Relaxed structures: RaFAt

Films of RaFAt were cut with (100) or (101) faces. Each has the bulk's composition, and bare surfaces. Indices refer to the conventional cell of the ordered crystal (P4/nmm). The in-plane lattice was held at the bulk's, and all atoms relaxed.

RaFAt (P4/nmm), relaxed in PBEsol:
{"group": "P4/nmm", "origin": 2, "cell": {"a": 4.79, "c": 8.199}, "sites": [["At", "2c", 0.25, 0.25, 0.3514], ["F", "2a", 0.25, 0.75, 0], ["Ra", "2c", 0.25, 0.25, 0.8355]]}

RaFAt (P4/nmm), relaxed in r2SCAN:
{"group": "P4/nmm", "origin": 2, "cell": {"a": 4.873, "c": 8.374}, "sites": [["At", "2c", 0.25, 0.25, 0.3453], ["F", "2a", 0.25, 0.75, 0], ["Ra", "2c", 0.25, 0.25, 0.839]]}

The (100) surface of RaFAt (P4/nmm), 9.6 Å film, relaxed in HSE06:
12
Lattice="4.8197 0 0 0 8.625 0 0 0 20.1852" pbc="T T F"
At 0 3.095 6.259
F 2.41 8.061 6.647
Ra 0 6.907 6.787
Ra 2.41 1.339 8.617
F 0 8.578 8.81
At 2.41 5.613 9.182
At 0 3.012 11.003
F 2.41 0.047 11.375
Ra 0 7.286 11.568
Ra 2.41 1.718 13.398
F 0 0.564 13.538
At 2.41 5.53 13.927

The (100) surface of RaFAt (P4/nmm), 9.6 Å film, relaxed in PBEsol:
12
Lattice="4.7901 0 0 0 8.1985 0 0 0 20.1852" pbc="T T F"
At 0 2.872 6.295
F 2.395 7.77 6.696
Ra 0 6.683 6.756
Ra 2.395 1.361 8.729
F 0 8.158 8.897
At 2.395 5.255 9.061
At 0 2.944 11.125
F 2.395 0.041 11.289
Ra 0 6.838 11.457
Ra 2.395 1.516 13.429
F 0 0.429 13.49
At 2.395 5.326 13.89

The (100) surface of RaFAt (P4/nmm), 9.6 Å film, relaxed in r2SCAN:
12
Lattice="4.8718 0 0 0 8.3785 0 0 0 20.1852" pbc="T T F"
At 0 2.791 6.201
Ra 0 6.945 6.695
F 2.436 7.985 6.691
Ra 2.436 1.409 8.741
F 0 8.347 8.905
At 2.436 5.379 8.98
At 0 3 11.205
F 2.436 0.032 11.28
Ra 0 6.97 11.444
F 0 0.394 13.494
Ra 2.436 1.433 13.49
At 2.436 5.588 13.984

The (101) surface of RaFAt (P4/nmm), 8.3 Å film, relaxed in HSE06:
12
Lattice="9.8781 0 0 0 4.8197 0 0 0 20.564" pbc="T T F"
Ra 6.475 2.41 7.018
At 3.595 0 7.096
F 7.087 0 7.72
At 9.803 2.41 8.499
F 6.141 2.41 9.551
Ra 3.404 2.41 10.222
Ra 7.548 0 10.342
F 4.812 0 11.013
At 1.15 0 12.065
F 3.865 2.41 12.844
Ra 4.478 0 13.546
At 7.357 2.41 13.468

The (101) surface of RaFAt (P4/nmm), 8.3 Å film, relaxed in PBEsol:
12
Lattice="9.4953 0 0 0 4.7901 0 0 0 20.564" pbc="T T F"
Ra 6.19 2.395 7.016
At 3.374 0 7.231
F 6.846 0 7.671
At 9.476 2.395 8.492
F 5.902 2.395 9.532
Ra 7.278 0 10.291
Ra 3.251 2.395 10.273
F 4.627 0 11.032
At 1.052 0 12.072
F 3.682 2.395 12.893
At 7.155 2.395 13.333
Ra 4.338 0 13.548

The (101) surface of RaFAt (P4/nmm), 8.3 Å film, relaxed in r2SCAN:
12
Lattice="9.6919 0 0 0 4.8718 0 0 0 20.564" pbc="T T F"
Ra 6.343 2.436 6.99
At 3.487 0 7.152
F 6.966 0 7.677
At 9.654 2.436 8.469
F 6.022 2.436 9.535
Ra 7.409 0 10.305
Ra 3.337 2.436 10.259
F 4.724 0 11.029
At 1.092 0 12.095
F 3.781 2.436 12.887
At 7.259 2.436 13.412
Ra 4.403 0 13.574
